Relaxed structures: CoSi3 on amorphous HfO2

The learned potential PET-MAD made the oxide and the electrode by melting and quenching. DFT then relaxed the atoms toward forces of 0.1 eV/Å.

A periodic stack of oxide and electrode (Co23Hf42O84Si68), relaxed in r2SCAN:
217
Lattice="10.5 0 0 0 10.5 0 0 0 26.9953" pbc="T T T"
Hf 5.849 4.006 0.001
Hf 4.591 10.255 0.211
Hf 1.19 1.365 0.517
Hf 10.291 8.951 0.521
O 9.707 2.283 0.729
O 7.906 5.241 0.678
Hf 7.727 1.41 0.786
O 5.685 2.083 0.947
O 0.198 4.684 1.145
O 8.854 7.678 1.129
O 8.81 10.249 1.33
O 1.19 10.041 1.483
O 6.558 7.241 1.732
O 6.221 10.236 1.682
O 2.55 5.42 1.806
O 5.558 4.62 1.946
O 0.82 7.623 1.892
O 3.766 9.394 1.951
O 7.753 2.998 2.187
O 1.229 2.118 2.393
Hf 7.672 8.863 2.366
Hf 7.268 5.488 2.65
Hf 9.845 3.122 2.665
Hf 0.929 5.774 2.832
Hf 5.498 2.834 2.939
Hf 2.061 8.861 2.939
O 3.865 1.41 3.088
O 9.296 5.081 3.379
Hf 4.931 10.214 3.444
O 6.319 1.276 3.928
O 9.226 1.694 3.904
O 1.022 3.974 3.899
O 9.109 9.099 3.887
O 6.464 9.065 4.045
O 1.46 10.349 4.053
Hf 2.286 2.345 4.19
O 4.019 3.579 4.172
O 7.501 6.742 4.305
O 6.902 4.108 4.352
O 1.349 7.198 4.389
O 3.735 8.763 4.429
Hf 10.163 0.187 4.826
Hf 7.499 2.079 5.37
Hf 8.504 5.299 5.48
Hf 7.826 8.624 5.462
O 0.805 1.724 5.643
O 8.203 0.189 5.843
O 4.603 6.01 5.758
O 8.978 3.356 6.021
Hf 4.445 4.044 6.059
Hf 4.215 7.833 6.083
O 2.496 3.582 6.208
O 0.091 5.296 6.245
Hf 0.588 7.223 6.248
O 9.017 7.168 6.221
O 5.904 2.673 6.332
O 10.452 9.272 6.369
Hf 0.516 3.375 6.737
O 6.055 8.592 6.663
Si 3.815 0.616 6.998
O 2.499 7.45 7.129
Si 5.788 9.917 7.803
Si 7.14 5.266 8.03
Si 10.296 9.534 8.075
Si 2.11 10.119 8.498
Si 5.406 3.887 8.748
Si 8.057 10.373 8.802
Si 2.418 7.777 8.926
Si 4.265 1.812 9.028
Si 9.192 2.239 9.111
Si 0.037 7.379 9.176
Si 1.545 3.685 9.261
Si 3.349 5.228 9.627
Si 6.493 6.757 9.723
Si 5.217 9.032 9.843
Co 7.566 3.893 9.936
Si 9.825 4.539 10.347
Si 7.067 1.704 10.393
Co 4.047 7.252 10.395
Si 7.709 8.654 10.527
Co 8.821 6.638 10.59
Si 2.196 0.502 10.651
Co 5.121 0.644 10.836
Si 10.298 0.676 10.841
Co 2.973 2.622 10.87
Si 4.955 3.935 11.01
Si 10.264 8.669 11.106
Co 9.012 2.43 11.49
Si 1.348 3.906 11.756
Si 3.706 9.554 11.796
Si 5.546 6.366 11.901
Co 3.282 5.258 11.972
Si 2.659 7.433 12.146
Si 6.531 10.014 12.203
Si 7.675 3.966 12.366
Si 4.781 2.078 12.493
Co 9.876 4.585 12.68
Si 9.365 6.8 12.732
Co 7.166 7.838 12.9
Si 8.106 1.081 13.023
Si 2.337 1.948 13.047
Co 5.6 4.355 13.066
Co 0.685 8.119 13.103
Si 1.399 5.756 13.31
Si 9.161 9.263 13.407
Si 10.441 2.451 13.492
Si 1.325 10.295 13.792
Co 3.085 8.812 13.994
Si 5.367 8.98 14.078
Si 3.652 4.767 14.151
Si 6.075 6.249 14.275
Si 5.926 0.974 14.372
Co 4.028 2.542 14.517
Co 9.556 0.532 14.654
Co 10.275 6.243 14.776
Si 9.082 4.285 14.862
Si 8.227 7.357 14.885
Si 6.69 3.887 15.002
Si 3.955 7.026 15.206
Si 1.524 7.758 15.203
Si 2.06 3.223 15.367
Co 2.279 5.516 15.719
Si 8.108 9.64 15.742
Si 8.214 1.955 15.851
Co 10.381 2.611 15.888
Si 0.897 0.584 16.043
Si 3.544 9.592 16.142
Co 5.897 9.944 16.072
Co 7.261 5.832 16.237
Co 6.016 2.143 16.289
Si 3.929 1.36 16.403
Si 0.341 4.745 16.504
Si 5.796 7.611 16.547
Co 0.652 7.055 17.054
Co 9.29 0.424 17.207
Si 5.817 4.274 17.289
Si 8.965 7.102 17.277
Si 3.476 4.656 17.627
Si 0.592 9.331 17.639
Si 7.073 0.619 17.698
Co 2.283 0.501 17.855
Si 0.302 1.899 18.132
Si 7.867 5.26 18.347
Si 2.545 6.725 18.261
Si 3.515 8.993 18.449
Si 5.914 9.042 18.368
Si 8.726 9.163 18.439
Si 5.67 2.312 18.614
Si 3.246 2.353 18.752
Si 9.78 3.926 19.03
Si 0.285 6.093 18.977
O 7.317 5.874 19.806
O 8.813 8.919 20.098
Hf 2.061 0.178 20.366
O 2.786 2.268 20.46
O 10.384 6.772 20.519
O 9.312 3.997 20.74
Hf 7.094 7.81 21.012
O 0.063 0.027 21.147
O 7.509 1.981 21.129
O 5.15 7.596 21.103
Hf 7.238 4.175 21.179
O 6.634 9.953 21.162
O 5.27 3.582 21.332
O 1.969 8.772 21.277
O 3.921 10.461 21.287
Hf 0.493 4.951 21.487
Hf 5.629 1.157 21.641
Hf 10.48 8.509 21.615
Hf 8.522 0.329 21.748
O 2.493 5.261 21.871
Hf 3.4 3.425 22.055
Hf 3.892 8.606 22.118
O 7.172 6.07 22.224
O 0.977 3.156 22.369
O 8.473 8.732 22.51
O 0.326 6.205 23.048
O 4.336 1.904 23.052
O 7.479 3.805 23.139
O 6.909 0.7 23.304
O 9.417 1.225 23.373
O 0.318 8.781 23.614
O 4.533 5.94 23.697
O 5.03 9.078 23.707
O 2.785 7.827 23.786
Hf 6.459 5.442 24.027
Hf 2.328 5.764 23.971
Hf 0.584 2.221 24.064
O 2.819 3.75 24.072
O 2.135 0.879 24.229
Hf 7.724 2.265 24.508
O 6.637 7.435 24.539
Hf 9.951 7.177 24.719
Hf 6.836 9.597 24.722
O 9.518 3.226 24.808
O 5.741 3.361 24.927
Hf 1.718 9.495 24.942
Hf 3.905 2.158 25.122
Hf 4.526 7.531 25.181
O 8.474 5.783 25.291
O 5.201 0.615 25.449
O 0.623 5.438 25.493
O 8.624 8.48 25.661
O 7.739 0.621 25.838
O 3.055 6.18 25.849
O 0.739 7.96 26.013
O 0.392 0.053 26.116
O 1.251 2.951 26.141
O 3.355 9.015 26.082
O 5.736 5.881 26.152
O 7.667 3.102 26.429
O 5.898 8.735 26.433
Hf 9.471 4.282 26.522
O 3.846 3.66 26.685
Hf 7.372 7.084 26.727
O 3.098 1.112 26.87
Hf 2.171 4.773 26.976

A periodic stack of oxide and electrode (Co23Hf42O84Si68), relaxed in r2SCAN:
217
Lattice="10.5 0 0 0 10.5 0 0 0 27.3116" pbc="T T T"
O 3.453 3.867 0.046
O 6.858 0.98 0.101
O 9.566 0.216 0.219
Hf 2.736 1.934 0.341
O 8.448 3.412 0.519
O 1.465 5.861 0.595
Hf 5.777 7.042 0.571
Hf 6.464 2.896 0.716
Hf 5.272 10.384 0.695
O 4.104 8.676 0.94
O 3.96 6.253 1.038
O 1.213 8.504 0.999
O 6.754 8.867 1.104
O 9.523 5.532 1.268
O 4.621 1.832 1.427
O 9.318 8.31 1.452
Hf 10.378 3.664 1.587
O 2.082 0.508 1.741
Hf 10.493 10.065 1.842
O 1.934 3.117 2.002
O 7.022 6.373 2.043
Hf 3.473 4.604 2.115
Hf 0.285 6.891 2.093
O 5.415 4.114 2.243
O 10.191 1.765 2.366
O 7.03 2.274 2.663
O 5.224 10.366 2.754
Hf 7.708 8.267 2.866
O 8.638 10.214 2.888
O 0.595 5.018 3.202
O 2.095 7.537 3.204
Hf 3.66 9.04 3.222
Hf 1.886 1.568 3.51
Hf 6.957 4.699 3.527
O 5.251 7.904 3.503
Hf 5.276 1.751 3.651
O 9.318 7.217 3.709
Hf 8.631 1.518 3.804
O 3.494 2.853 3.909
O 8.773 3.753 3.876
O 3.509 5.418 3.902
O 0.819 10.148 3.85
O 3.429 0.377 4.374
O 0.556 2.373 4.727
O 7.041 6.22 4.743
O 5.766 3.718 4.813
O 7.41 8.723 4.844
O 6.815 1.083 4.901
Hf 0.081 4.219 4.983
Hf 2.388 6.728 5.07
O 3.429 8.496 5.29
O 9.244 0.513 5.463
Hf 5.499 7.618 5.508
Hf 3.935 4.054 5.633
O 0.57 7.621 5.591
O 1.866 4.779 5.711
Hf 8.77 7.166 5.701
Hf 0.275 9.651 5.743
O 4.263 6.121 6.124
Hf 7.503 10.203 6.291
O 4.135 2.039 6.362
O 9.473 5.345 6.39
O 5.486 9.596 6.356
Hf 3.745 0.113 6.488
O 9.126 8.888 6.704
O 1.63 0.215 6.775
O 6.984 7.284 6.928
Si 10.044 2.589 7.859
Si 9.908 4.946 8.037
Si 1.531 1.365 8.16
Co 3.75 1.93 8.461
Si 1.583 5.679 8.54
Si 6.667 7.414 8.562
Si 8.171 1.437 8.7
Si 3.467 4.197 8.742
Si 1.787 8.064 8.767
Co 4.656 6.245 8.903
Si 5.998 2.518 9.172
Si 7.075 9.791 9.165
Si 6.336 4.799 9.3
Si 8.399 6.114 9.479
Si 4.889 0.142 9.571
Si 3.953 8.391 9.637
Si 0.237 9.615 9.652
Co 10.445 1.407 9.93
Si 2.535 2.32 10.345
Si 0.526 6.544 10.489
Co 2.09 4.623 10.646
Si 8.69 9.041 10.716
Si 4.407 5.288 10.889
Si 0.302 3.383 11.05
Co 1.829 8.459 11.058
Si 8.543 2.604 11.152
Co 6.391 3.431 11.298
Si 1.459 0.296 11.415
Co 8.847 6.904 11.496
Si 5.475 1.383 11.588
Si 6.978 5.563 11.703
Si 9.196 0.444 12.015
Si 2.418 6.351 12.084
Si 3.807 8.341 12.197
Si 6.846 7.965 12.297
Si 0.267 7.806 12.609
Co 4.956 6.465 12.742
Si 3.446 1.418 12.928
Co 7.447 1.654 12.882
Si 9.573 5.405 12.922
Si 1.699 3.879 13.03
Si 5.019 4.039 12.955
Co 9.869 3.234 13.124
Co 2.435 9.88 13.171
Si 6.598 10.136 13.265
Si 7.507 3.962 13.707
Si 0.302 10.465 13.711
Co 7.511 6.393 13.787
Co 1.135 6.024 13.961
Si 4.444 9.888 14.201
Si 3.352 5.513 14.28
Co 3.523 3.219 14.351
Co 3.625 7.798 14.625
Co 0.561 8.445 14.685
Si 9.45 6.93 14.812
Si 7.333 8.451 14.867
Si 0.118 4.34 15.051
Si 5.548 6.706 15.088
Si 7.251 1.313 15.155
Si 10.393 1.748 15.172
Si 4.835 1.394 15.388
Co 8.667 3.119 15.425
Si 2.35 9.502 15.494
Si 9.329 9.38 15.711
Si 1.827 2.885 15.876
Si 4.998 3.892 15.857
Co 6.866 4.926 15.976
Si 1.805 7.008 16.021
Co 8.825 0.889 16.744
Si 9.028 5.14 16.696
Co 3.687 2.477 16.959
Co 9.93 7.376 16.975
Si 6.12 8.357 17.012
Co 3.991 7.437 17.141
Co 0.752 4.938 17.243
Si 2.495 0.526 17.264
Si 7.427 2.944 17.331
Si 5.541 5.876 17.515
Si 9.788 2.908 17.614
Si 7.818 6.823 17.925
Si 2.726 5.804 18.062
Si 9.588 9.377 18.129
Si 7.396 10.099 18.082
Si 0.373 0.828 18.392
Si 5.454 2.057 18.37
Si 2.037 3.456 18.395
Si 3.76 9.344 18.364
Si 4.361 4.068 18.585
Si 0.573 6.967 18.779
Si 5.566 10.461 19.415
Si 2.717 7.597 19.605
O 10.318 6.51 20.227
O 2.75 0.925 20.532
O 7.185 4.569 20.483
Hf 8.174 6.252 20.796
Hf 1.28 2.212 20.856
O 7.431 8.059 20.925
O 5.527 10.311 21.103
O 1.7 4.17 21.391
O 10.014 1.93 21.655
O 4.595 2.929 21.934
Hf 3.967 0.906 22.025
Hf 1.012 6.02 21.953
Hf 6.315 4.079 22.158
O 9.5 5.735 22.384
Hf 6.918 9.222 22.38
O 8.929 9.891 22.44
O 6.877 5.971 22.551
O 2.968 6.04 22.739
O 2.295 1.981 22.856
O 7.875 3.201 22.985
Hf 3.059 3.934 23.033
O 3.004 9.688 23.004
Hf 8.89 1.329 23.123
O 6.858 0.683 23.238
O 0.997 7.734 23.19
O 5.252 8.095 23.369
Hf 3.189 7.792 23.749
O 5.002 4.677 23.819
O 0.927 4.759 23.831
O 7.916 8.157 23.913
Hf 9.969 8.854 23.892
Hf 9.287 4.505 23.962
O 4.456 1.008 24.1
O 0.326 0.175 24.277
Hf 6.535 6.814 24.402
O 9.773 2.641 24.553
Hf 2.722 0.242 24.778
O 2.936 3.616 25.026
O 7.626 5.132 24.977
Hf 6.18 0.9 25.198
O 8.37 0.478 25.261
O 2.493 6.407 25.52
O 2.836 8.866 25.519
Hf 4.741 4.484 25.8
O 9.947 5.217 25.826
O 9.74 8.55 25.797
Hf 1.431 4.779 25.904
O 5.059 6.603 25.868
Hf 10.197 1.318 25.968
O 5.87 2.811 25.952
O 6.167 9.551 25.997
O 1.606 0.907 26.322
O 4.04 0.698 26.546
O 7.497 7.228 26.591
Hf 8.168 9.298 26.75
Hf 8.292 5.379 26.976
O 0.658 3.062 27.084
O 6.263 4.906 27.293
Hf 2.627 7.551 27.255

A periodic stack of oxide and electrode (Co23Hf42O84Si68), relaxed in r2SCAN:
217
Lattice="10.5 0 0 0 10.5 0 0 0 27.1474" pbc="T T T"
Hf 0.993 4.158 0.016
O 0.834 9.235 0.039
O 4.91 9.428 0.026
O 5.48 3.803 0.15
Hf 1.256 0.632 0.49
O 6.909 5.788 0.503
O 9.535 0.621 0.557
Hf 4.731 5.786 0.584
O 3.249 7.496 0.649
O 9.449 7.499 0.556
O 7.492 9.37 0.623
Hf 7.883 4.032 0.936
Hf 1.129 7.481 1.054
Hf 3.893 2.916 1.216
O 5.505 1.348 1.347
Hf 7.578 7.547 1.266
O 9.832 3.509 1.715
O 1.93 3.44 1.762
O 2.606 10.113 1.813
Hf 4.25 9.026 1.988
O 5.642 7.418 2.178
O 4.373 4.753 2.251
O 0.811 1.039 2.426
O 0.611 5.996 2.408
Hf 9.305 1.358 2.466
O 7.545 2.706 2.518
O 0.305 8.586 2.597
O 7.488 5.338 2.992
O 7.759 0.212 3.096
O 4.13 2.38 3.215
O 8.182 7.93 3.218
Hf 6.049 1.513 3.356
Hf 0.752 3.977 3.408
O 3.097 8.243 3.503
O 4.978 10.205 3.49
Hf 1.513 9.865 3.618
Hf 10.058 7.1 3.881
O 9.587 2.685 4.042
Hf 6.465 6.801 4.14
O 2.322 5.083 4.235
O 10.044 0.098 4.338
Hf 4.253 4.151 4.265
Hf 8.064 4.023 4.477
O 9.866 5.15 4.49
O 6.131 3.237 4.675
O 4.709 6.126 4.715
Hf 8.047 9.623 4.829
O 1.034 7.93 4.91
O 1.29 2.582 5.003
O 2.729 0.182 5.128
Hf 2.745 6.883 5.074
O 6.292 8.537 5.146
O 6.629 0.585 5.31
Hf 4.705 9.984 5.502
O 7.42 5.699 5.649
O 8.907 7.723 5.608
Hf 10.035 1.628 5.774
O 3.639 3.625 6.026
O 8.328 2.646 6.177
O 3.637 8.353 6.293
Hf 2.719 1.988 6.388
O 4.666 1.256 6.534
O 8.935 10.434 6.532
Si 8.354 6.613 6.79
Hf 6.555 1.987 7.068
O 0.837 1.571 7.346
Si 2.754 8.89 7.667
Si 1.678 6.15 7.815
Si 0.532 8.332 8.005
Si 9.044 9.765 8.091
Si 9.613 5.33 8.472
Si 7.602 7.905 8.71
Si 7.194 4.271 8.789
Si 3.116 3.451 8.866
Si 6.645 0.111 9.036
Si 0.603 2.133 8.968
Si 4.136 10.105 9.046
Co 1.056 4.313 9.126
Si 3.496 7.407 9.429
Co 9.168 3.255 9.645
Si 9.092 0.906 9.858
Si 4.326 1.752 9.937
Co 5.643 8.6 9.87
Co 6.576 2.313 10.066
Si 5.126 4.137 10.116
Si 6.077 6.379 10.054
Co 8.431 6.19 10.207
Si 0.872 8.498 10.301
Si 1.454 0.432 10.381
Si 2.564 4.934 10.72
Co 3.009 9.242 10.771
Si 8.776 8.389 10.996
Co 2.187 2.575 11.12
Co 7.493 10.357 11.145
Si 0.117 3.683 11.232
Co 2.328 6.973 11.441
Si 0.058 6.449 11.523
Co 10.151 10.148 11.616
Si 8.199 3.051 11.746
Co 4.684 5.604 11.787
Si 4.504 7.895 11.77
Si 5.824 1.149 11.974
Si 3.439 0.592 12.106
Si 7.086 5.434 12.096
Co 5.981 3.483 12.432
Si 6.71 8.706 12.364
Si 0.957 1.313 12.632
Si 3.622 3.627 12.607
Co 1.227 4.885 12.716
Co 8.643 6.873 12.702
Si 1.678 9.255 12.671
Si 8.79 1.016 12.899
Si 9.433 4.822 13.207
Si 9.742 8.711 13.353
Si 3.249 6.609 13.543
Co 0.997 7.282 13.639
Co 5.301 7.702 13.849
Si 5.195 5.03 14.031
Co 2.452 0.293 14.317
Si 6.352 1.956 14.277
Si 7.597 7.649 14.488
Si 4.373 9.554 14.58
Co 3.006 4.588 14.656
Si 0.231 1.747 14.827
Si 3.334 2.409 14.841
Si 0.883 4.095 14.809
Si 8.378 3.652 15.002
Co 8.467 1.39 15.139
Si 1.221 8.932 15.137
Si 9.011 9.673 15.388
Co 4.735 0.954 15.739
Si 1.93 6.471 15.661
Si 6.803 0.076 16.07
Si 6.537 4.66 16.099
Si 5.759 6.971 16.072
Co 0.381 0.098 16.291
Co 10.085 3.355 16.466
Co 7.537 8.442 16.568
Si 0.026 5.538 16.711
Si 2.734 0.46 16.812
Si 5.033 2.974 16.833
Si 3.212 4.418 16.948
Si 3.743 6.664 17.315
Si 8.183 1.791 17.42
Si 9.242 7.287 17.511
Si 8.327 4.162 17.689
Si 0.984 1.806 17.765
Si 0.443 8.931 17.859
Si 5.792 1.085 18.006
Si 1.21 4.061 18.158
Si 6.58 7.496 18.414
Si 9.781 0.405 18.552
Si 7.395 9.778 18.597
Si 2.701 9.576 18.727
Si 4.423 7.985 19.234
Si 8.314 5.968 19.279
O 2.201 10.424 20.114
O 3.836 4.976 20.316
O 1.331 6.84 20.418
Hf 1.957 4.993 20.64
O 9.385 8.353 20.677
O 4.286 1.93 20.857
O 4.583 7.693 20.931
Hf 0.889 8.737 20.901
O 1.519 2.98 21.296
Hf 5.389 5.539 21.354
O 7.915 1.317 21.497
Hf 2.631 1.315 21.573
O 6.356 3.751 21.596
Hf 8.301 9.852 21.604
O 6.116 10.049 21.748
Hf 6 1.668 21.943
O 9.785 4.628 22.014
Hf 9.235 6.748 21.989
O 7.22 6.008 22.261
O 10.337 10.111 22.332
O 2.44 9.399 22.37
Hf 4.503 9.166 22.451
O 2.132 5.038 22.733
O 0.422 7.653 22.671
O 7.911 8.274 22.916
Hf 7.942 4.077 22.969
O 4.22 0.721 23.069
Hf 0.733 3.557 23.165
O 4.734 5.928 23.155
O 1.827 1.804 23.539
O 6.802 2.407 23.713
Hf 0.899 9.243 23.92
O 9.428 2.919 23.998
O 8.935 5.91 23.952
Hf 6.703 6.916 24.148
O 5.202 8.506 24.176
Hf 3.092 5.378 24.508
O 4.049 3.424 24.636
O 6.836 4.839 24.61
O 2.47 7.297 24.726
Hf 3.305 1.401 24.877
O 1.327 4.317 24.994
O 10.208 8.121 25.115
O 2.694 9.952 25.121
O 10.408 0.154 25.167
Hf 5.905 3.226 25.333
O 7.918 0.166 25.576
O 5.237 1.242 25.556
Hf 9.261 1.784 25.624
Hf 9.467 6.347 25.782
O 4.839 6.476 25.76
O 7.734 7.527 25.814
Hf 3.819 8.311 25.757
Hf 9.255 9.346 26.432
O 0.496 2.303 26.55
O 9.278 4.504 26.644
O 7.546 2.454 26.704
O 0.821 6.157 26.755
Hf 6.366 0.384 26.937
O 2.953 1.661 26.965
O 3.095 4.682 26.988

A periodic stack of oxide and electrode (Co23Hf42O84Si68), relaxed in r2SCAN:
217
Lattice="10.5 0 0 0 10.5 0 0 0 27.1973" pbc="T T T"
Hf 3.341 9.147 0.01
Hf 8.761 9.15 0.016
Hf 5.713 1.729 0.132
Hf 8.336 4.55 0.227
Hf 5.707 6.702 0.3
O 2.105 0.338 0.638
O 4.645 0.05 0.822
O 7.012 8.495 0.776
O 9.893 7.751 0.983
O 7.228 0.737 1.134
O 1.708 5.508 1.13
O 1.937 8.052 1.158
O 7.174 5.765 1.421
O 4.308 5.384 1.483
O 4.477 8.015 1.526
O 9.777 10.238 1.522
O 9.733 5.029 1.627
O 0.093 2.296 1.692
O 2.647 3.114 1.66
O 4.963 2.312 1.937
O 7.937 3.274 2.049
Hf 6.092 9.685 2.245
Hf 3.04 1.026 2.321
Hf 8.733 1.463 2.385
Hf 0.813 4.083 2.421
Hf 3.052 6.798 2.461
Hf 0.165 8.517 2.688
Hf 4.436 3.888 2.981
O 1.673 10.037 3.149
Hf 8.127 5.334 3.196
O 9.093 7.178 3.379
O 4.417 10.403 3.38
O 7.602 0.159 3.497
O 2.599 4.806 3.579
O 1.351 7.109 3.553
O 5.917 5.057 3.658
O 6.107 8.49 3.841
O 9.739 4.179 3.994
O 2.28 1.883 4.067
O 9.864 1.384 4.374
O 3.815 7.169 4.395
O 10.039 9.322 4.563
O 4.739 2.845 4.757
Hf 1.118 0.195 4.933
O 7.632 6.035 5.131
Hf 4.806 9.307 5.082
Hf 8.242 0.131 5.409
Hf 5.511 5.978 5.443
Hf 1.962 6.17 5.372
Hf 8.997 7.491 5.405
Hf 9.947 3.079 5.67
Hf 2.872 3.15 5.696
O 1.173 4.297 5.729
O 6.049 0.3 5.776
O 7.965 2.174 5.899
O 3.739 5.04 5.94
O 0.205 6.793 5.925
O 2.785 9.822 5.967
O 7.96 8.919 6.245
O 1.178 1.859 6.285
Hf 5.967 2.261 6.356
O 5.442 7.816 6.448
O 6.262 4.335 6.601
O 3.957 2.221 7.122
Si 2.985 9.554 7.746
Si 0.777 1.712 7.969
Si 6.94 4.676 8.13
Si 2.073 7.35 8.078
Si 5.056 8.325 8.05
Si 9.987 10.262 8.094
Si 9.566 3.377 8.396
Si 8.678 6.26 8.504
Si 10.438 7.951 8.747
Si 3.545 1.821 8.758
Si 2.758 5.21 8.944
Si 5.089 6.095 9.002
Co 1.988 0.407 9.238
Si 5.923 1.415 9.218
Co 7.588 2.874 9.409
Co 1.656 3.184 9.358
Si 8.713 0.863 9.882
Si 0.359 4.9 9.857
Si 6.244 9.663 9.861
Si 7.603 7.417 10.141
Co 1.472 6.951 10.412
Si 6.336 4.433 10.508
Co 8.688 4.91 10.55
Si 2.46 9.22 10.711
Si 0.827 1.588 10.838
Si 3.587 6.169 11.08
Co 5.769 6.553 11.118
Si 9.949 8.065 11.137
Co 8.151 9.453 11.14
Si 4.681 2.272 11.28
Si 4.622 8.601 11.302
Co 6.722 1.244 11.428
Si 2.532 3.482 11.441
Si 8.496 2.862 11.546
Co 2.761 1.099 11.897
Si 10.301 5.748 11.991
Co 9.575 0.992 12.072
Co 4.678 4.343 12.08
Co 8.34 6.841 12.289
Si 6.692 8.303 12.398
Co 2.116 5.63 12.639
Si 1.371 7.914 12.601
Si 4.812 0.267 12.659
Si 6.469 3.106 12.999
Si 6.526 5.552 12.978
Si 0.998 0.134 13.052
Co 3.057 9.332 13.064
Si 7.902 0.011 13.23
Co 8.574 4.471 13.168
Co 9.832 8.995 13.201
Si 9.832 2.499 13.778
Si 0.724 4.337 13.778
Si 3.385 7.072 13.877
Si 3.408 3.955 14.001
Si 2.876 1.617 14.143
Si 6.138 9.002 14.522
Si 6.317 1.386 14.616
Si 8.513 6.442 14.745
Si 5.608 6.507 14.845
Co 4.526 0.059 14.917
Si 0.481 9.246 15.094
Si 8.264 3.893 15.249
Co 2.045 5.565 15.192
Si 3.031 8.965 15.328
Si 8.553 9.194 15.288
Si 0.896 1.137 15.488
Si 4.296 4.892 15.977
Si 0.137 6.418 15.981
Co 9.691 2.488 16.101
Si 8.201 0.847 16.247
Co 7.028 7.717 16.151
Si 0.788 4.065 16.411
Co 6.987 5.119 16.507
Co 1.505 8.055 16.644
Si 3.587 1.111 16.821
Co 5.896 1.103 16.811
Si 5.862 3.273 16.814
Si 5.408 9.466 16.795
Si 2.92 6.383 17.312
Si 1.73 10.166 17.413
Si 8.629 4.019 17.696
Si 5.029 7.424 17.709
Si 2.291 2.951 17.864
Si 8.371 8.665 17.861
Si 7.147 6.578 18.209
Si 7.27 0.253 18.441
Si 9.002 1.846 18.42
Si 10.467 5.335 18.365
Si 0.046 7.697 18.363
Si 0.78 1.428 18.806
Si 2.299 4.954 19.096
O 0.404 7.89 20.094
O 1.252 1.198 20.453
Hf 6.876 6.462 20.788
O 3.134 9.726 20.822
Hf 1.094 9.586 20.973
O 5.062 0.833 21.084
O 3.89 3.234 21.112
O 8.834 5.851 21.164
O 6.417 4.544 21.298
O 4.857 6.966 21.29
O 6.995 8.469 21.252
Hf 3.169 1.359 21.404
O 10.106 3.216 21.465
Hf 3.731 5.261 21.64
Hf 5.007 9.202 21.571
O 9.765 10.312 21.552
O 7.593 2.285 21.68
Hf 0.177 6.612 21.958
Hf 5.712 2.622 22.129
Hf 8.419 4.049 22.149
O 1.978 5.782 22.18
Hf 10.357 1.662 22.589
O 1.203 8.34 22.618
Hf 8.198 9.49 22.649
O 1.701 0.393 22.73
O 9.192 7.795 22.933
O 6.247 10.15 22.968
O 3.972 1.726 23.261
O 4.641 4.561 23.351
O 4.041 8.903 23.358
O 10.161 5.558 23.638
O 8.874 0.597 23.743
O 1.332 2.783 23.746
O 7.437 5.368 23.66
O 9.232 3.082 23.872
O 6.539 2.779 24.029
Hf 2.157 9.333 24.119
Hf 8.602 6.768 24.646
O 7.372 8.5 24.64
Hf 5.958 4.558 24.829
Hf 5.582 9.527 24.779
Hf 2.806 1.781 24.887
Hf 0.303 4.074 24.989
Hf 8.126 1.833 25.141
O 1.225 0.452 25.275
O 3.656 10.375 25.399
O 6.427 0.616 25.717
O 1.774 5.364 25.787
O 9.795 8.087 25.775
O 2.018 8.209 25.793
O 7.148 5.983 26.104
O 4.159 2.684 26.214
O 4.644 5.353 26.247
O 9.684 5.549 26.154
O 4.912 8.181 26.196
O 1.608 2.881 26.33
O 9.548 2.945 26.345
O 9.175 0.45 26.358
O 6.922 3.253 26.521
Hf 0.751 6.934 26.834
Hf 0.421 1.261 27.048
Hf 3.032 4.348 27.074
